Relaxed structures from a DFT study of Ge at the coincidence interface of Cu(111) with β-Si3N4(0001)

They can include metastable forms and reference structures, such as a clean host or a free molecule. Learned potentials proposed many of the starting structures, and made any amorphous part.

A slab (Cu59GeN32Si24), relaxed in r2SCAN with the first 23 atoms held:
116
Lattice="7.5849 0 0 -3.7924 6.5687 0 0 0 37.65" pbc="T T F"
N 2.398 0.211 15.464
N 6.218 1.977 15.464
Si 0.215 2.674 15.516
N 0.006 4.386 15.549
N 2.779 4.402 15.464
Si -1.581 5.061 15.516
Si 1.384 5.423 15.516
Si 2.376 1.151 16.909
Si 5.415 1.488 16.909
N 1.024 2.183 16.947
N 3.798 2.197 16.91
Si 3.604 3.951 16.909
N -2.411 4.607 16.947
N 1.406 6.37 16.947
Cu 0.073 2.856 18.585
Cu -1.353 5.094 18.585
Cu 1.298 5.21 18.585
Cu 3.698 0.677 18.944
Cu 5.165 2.87 18.944
Cu 2.532 3.043 18.944
Cu 1.276 0.68 18.962
Cu 6.373 0.77 18.962
Cu 3.747 5.14 18.962
N 0.006 4.386 6.496
N 2.367 0.26 6.712
N 6.191 1.925 6.712
N 2.837 4.405 6.712
Si -0.025 2.71 6.966
Si 1.473 5.197 6.966
Si -1.43 5.251 6.966
Si 2.403 1.184 8.116
Si 5.373 1.495 8.116
Si 3.619 3.911 8.116
N 3.798 2.196 8.157
N 1.031 2.269 8.218
N -2.34 4.557 8.218
N 1.327 6.332 8.218
N 2.35 0.248 9.64
N 6.21 1.916 9.64
N 0.006 4.386 9.644
N 2.835 4.425 9.64
Si 0.184 2.659 9.695
Si -1.579 5.095 9.695
Si 1.413 5.404 9.695
Si 2.412 1.17 11.1
Si 5.38 1.509 11.101
N 1.013 2.193 11.131
N 3.798 2.196 11.111
Si 3.603 3.91 11.1
N -2.397 4.61 11.131
N 1.402 6.355 11.131
N 2.387 0.226 12.563
N 6.211 1.96 12.563
Si 0.203 2.672 12.588
N 0.006 4.386 12.589
N 2.797 4.404 12.563
Si -1.577 5.072 12.588
Si 1.392 5.414 12.588
Si 2.409 1.169 14.017
Si 5.383 1.507 14.017
N 1.01 2.185 14.037
N 3.798 2.196 14.043
Si 3.603 3.913 14.017
N -2.403 4.617 14.038
N 1.41 6.357 14.037
Cu 0.004 4.384 20.647
Cu -1.218 2.214 20.94
Cu 1.263 2.208 20.928
Cu -2.515 4.381 20.927
Cu 2.492 4.414 20.942
Cu -1.268 6.527 20.937
Cu 1.258 6.566 20.926
Cu 0.005 0.005 20.983
Cu 3.795 2.196 20.96
Cu -0.003 1.475 23.008
Cu 2.518 1.455 22.989
Cu 5.062 1.469 22.989
Cu -1.252 3.668 22.955
Cu 1.24 3.667 22.962
Cu 3.781 3.668 22.991
Cu -2.528 5.84 23.009
Cu -0.004 5.827 22.953
Cu 2.517 5.848 23.005
Cu 3.783 0.73 25.031
Cu 2.507 2.929 25.033
Cu 5.049 2.938 25.032
Cu 1.246 0.74 25.064
Cu 6.31 0.736 25.065
Cu -0.014 2.936 25.056
Cu -1.268 5.112 25.055
Cu 1.244 5.121 25.053
Cu 3.783 5.124 25.062
Cu 2.511 0.005 27.106
Cu 5.035 0.009 27.113
Cu 7.572 0.008 27.144
Cu 1.241 2.207 27.116
Cu 3.775 2.197 27.079
Cu 6.3 2.203 27.106
Cu 2.504 4.392 27.103
Cu 5.045 4.393 27.115
Cu -0.01 4.383 27.153
Cu 2.488 1.46 29.123
Cu 5.028 1.473 29.141
Cu 3.765 3.676 29.122
Cu -0.041 1.503 29.176
Cu -1.271 3.669 29.195
Cu -2.522 5.834 29.215
Cu -0.023 5.83 29.192
Cu 2.473 5.847 29.173
Cu 1.24 3.663 29.272
Cu 6.286 0.741 31.138
Cu 3.768 0.769 31.134
Cu 5.002 2.91 31.135
Cu 1.209 0.777 31.157
Cu 3.717 5.118 31.153
Ge 2.538 2.897 31.305

A slab (Cu59GeN32Si24), relaxed in r2SCAN with the first 23 atoms held:
116
Lattice="7.5849 0 0 -3.7924 6.5687 0 0 0 37.65" pbc="T T F"
N 2.398 0.211 15.464
N 6.218 1.977 15.464
Si 0.215 2.674 15.516
N 0.006 4.386 15.549
N 2.779 4.402 15.464
Si -1.581 5.061 15.516
Si 1.384 5.423 15.516
Si 2.376 1.151 16.909
Si 5.415 1.488 16.909
N 1.024 2.183 16.947
N 3.798 2.197 16.91
Si 3.604 3.951 16.909
N -2.411 4.607 16.947
N 1.406 6.37 16.947
Cu 0.073 2.856 18.585
Cu -1.353 5.094 18.585
Cu 1.298 5.21 18.585
Cu 3.698 0.677 18.944
Cu 5.165 2.87 18.944
Cu 2.532 3.043 18.944
Cu 1.276 0.68 18.962
Cu 6.373 0.77 18.962
Cu 3.747 5.14 18.962
N 0.006 4.386 6.496
N 2.367 0.26 6.712
N 6.191 1.925 6.712
N 2.837 4.405 6.712
Si -0.025 2.71 6.966
Si 1.473 5.198 6.966
Si -1.43 5.251 6.966
Si 2.404 1.184 8.116
Si 5.373 1.495 8.116
Si 3.619 3.911 8.116
N 3.798 2.197 8.157
N 1.031 2.269 8.218
N -2.34 4.557 8.218
N 1.327 6.332 8.218
N 2.35 0.248 9.64
N 6.21 1.916 9.64
N 0.006 4.386 9.644
N 2.835 4.426 9.64
Si 0.184 2.659 9.695
Si -1.579 5.095 9.695
Si 1.413 5.404 9.695
Si 2.412 1.17 11.101
Si 5.38 1.509 11.101
N 1.013 2.193 11.131
N 3.798 2.197 11.111
Si 3.603 3.911 11.101
N -2.397 4.61 11.131
N 1.402 6.355 11.131
N 2.387 0.226 12.563
N 6.211 1.96 12.563
Si 0.203 2.672 12.588
N 0.006 4.386 12.589
N 2.797 4.404 12.563
Si -1.577 5.072 12.588
Si 1.392 5.414 12.588
Si 2.409 1.169 14.017
Si 5.383 1.508 14.017
N 1.01 2.185 14.038
N 3.798 2.197 14.043
Si 3.603 3.913 14.017
N -2.403 4.617 14.038
N 1.41 6.357 14.038
Cu 0.004 4.387 20.651
Cu 5.051 0 20.926
Cu -1.216 2.215 20.939
Cu 1.266 2.21 20.926
Cu -2.513 4.383 20.926
Cu 2.494 4.416 20.94
Cu -1.267 6.528 20.939
Cu 0.006 0.007 20.981
Cu 3.796 2.198 20.958
Cu 0 1.477 23.005
Cu 2.52 1.462 22.988
Cu 5.065 1.473 22.99
Cu -1.252 3.671 22.957
Cu 1.244 3.67 22.955
Cu 3.782 3.673 22.99
Cu -2.529 5.845 23.01
Cu -0.002 5.834 22.956
Cu 2.52 5.853 23.004
Cu 3.784 0.744 25.035
Cu -0.01 2.942 25.046
Cu 2.509 2.936 25.04
Cu 5.044 2.945 25.035
Cu -1.274 5.123 25.043
Cu 1.246 5.129 25.045
Cu 6.311 0.743 25.062
Cu 1.245 0.752 25.07
Cu 3.779 5.133 25.07
Cu 2.519 0.017 27.096
Cu 5.046 0.022 27.112
Cu 7.57 0.02 27.148
Cu 1.247 2.218 27.126
Cu 3.787 2.203 27.1
Cu 6.307 2.206 27.101
Cu -2.536 4.397 27.107
Cu -0.021 4.402 27.103
Cu 2.507 4.399 27.112
Cu 2.514 1.444 29.142
Cu 3.804 3.687 29.141
Cu -0.014 1.499 29.214
Cu 5.065 1.469 29.155
Cu -1.278 3.675 29.203
Cu -2.515 5.844 29.17
Cu 2.498 5.849 29.214
Cu -0.023 5.854 29.204
Ge 1.187 3.71 29.311
Cu 2.586 2.895 31.147
Cu 1.3 0.698 31.159
Cu 6.34 0.733 31.169
Cu 3.815 0.784 31.157
Cu 5.031 2.894 31.155
Cu 3.845 5.113 31.158

A slab (Cu60GeN32Si24), relaxed in r2SCAN with the first 23 atoms held:
117
Lattice="7.5849 0 0 -3.7924 6.5687 0 0 0 37.65" pbc="T T F"
N 2.398 0.211 15.464
N 6.218 1.977 15.464
Si 0.215 2.674 15.516
N 0.006 4.386 15.549
N 2.779 4.402 15.464
Si -1.581 5.061 15.516
Si 1.384 5.423 15.516
Si 2.376 1.151 16.909
Si 5.415 1.488 16.909
N 1.024 2.183 16.947
N 3.798 2.197 16.91
Si 3.604 3.951 16.909
N -2.411 4.607 16.947
N 1.406 6.37 16.947
Cu 0.073 2.856 18.585
Cu -1.353 5.094 18.585
Cu 1.298 5.21 18.585
Cu 3.698 0.677 18.944
Cu 5.165 2.87 18.944
Cu 2.532 3.043 18.944
Cu 1.276 0.68 18.962
Cu 6.373 0.77 18.962
Cu 3.747 5.14 18.962
Ge 6.149 0.719 5.224
N -0.018 4.455 6.469
N 2.281 0.301 6.7
N 2.804 4.456 6.725
Si 1.527 5.502 6.688
N 6.294 1.877 6.764
Si 0.039 2.857 7.009
Si -1.447 5.288 6.955
Si 2.395 1.201 8.113
N 3.798 2.216 8.123
Si 3.583 3.942 8.092
Si 5.345 1.488 8.206
N 1.031 2.304 8.242
N -2.334 4.544 8.202
N 1.328 6.36 8.229
N 2.335 0.26 9.63
N -0.001 4.404 9.649
N 2.831 4.426 9.636
N 6.215 1.95 9.661
Si 0.191 2.692 9.722
Si -1.586 5.101 9.686
Si 1.416 5.416 9.656
Si 2.412 1.173 11.1
Si 5.379 1.507 11.117
N 1.016 2.2 11.143
N 3.799 2.199 11.102
Si 3.6 3.917 11.092
N -2.401 4.619 11.126
N 1.408 6.356 11.123
N 2.387 0.228 12.56
N 6.211 1.963 12.571
Si 0.203 2.678 12.598
N 0.005 4.389 12.589
N 2.797 4.403 12.561
Si -1.579 5.075 12.584
Si 1.394 5.417 12.579
Si 2.41 1.169 14.017
Si 5.381 1.506 14.021
N 1.012 2.185 14.041
N 3.798 2.197 14.042
Si 3.602 3.915 14.015
N -2.403 4.619 14.036
N 1.41 6.356 14.036
Cu 0.005 4.387 20.654
Cu -1.214 2.215 20.94
Cu 1.267 2.21 20.926
Cu -2.511 4.383 20.926
Cu 2.495 4.416 20.94
Cu -1.266 6.528 20.939
Cu 1.258 6.567 20.927
Cu 0.005 0.008 20.981
Cu 3.797 2.197 20.958
Cu 0.002 1.477 23.006
Cu 2.522 1.46 22.987
Cu 5.067 1.471 22.989
Cu -1.25 3.67 22.959
Cu 1.245 3.67 22.956
Cu 3.784 3.669 22.988
Cu -2.527 5.843 23.007
Cu -0.001 5.832 22.959
Cu 2.521 5.85 23.005
Cu 3.792 0.737 25.037
Cu -0.002 2.937 25.049
Cu 2.517 2.931 25.035
Cu 5.054 2.938 25.036
Cu 1.254 5.121 25.049
Cu 1.255 0.742 25.061
Cu 6.32 0.737 25.062
Cu -1.265 5.116 25.051
Cu 3.791 5.125 25.061
Cu 2.52 0.012 27.103
Cu 5.048 0.011 27.11
Cu 7.576 0.013 27.141
Cu -1.271 2.205 27.1
Cu 1.254 2.206 27.111
Cu 3.783 2.203 27.096
Cu -2.534 4.395 27.112
Cu -0.009 4.392 27.124
Cu 2.518 4.394 27.1
Cu 2.498 1.465 29.137
Cu 5.061 1.467 29.137
Cu 3.778 3.685 29.137
Cu -0.015 1.512 29.185
Cu -1.262 3.674 29.186
Cu 1.236 3.676 29.188
Cu -2.511 5.839 29.184
Cu -0.014 5.836 29.186
Cu 2.484 5.835 29.186
Cu 1.249 0.746 31.133
Cu 6.309 0.743 31.135
Cu 3.78 0.787 31.123
Cu 2.555 2.912 31.123
Cu 5.006 2.912 31.122
Cu 3.783 5.127 31.135
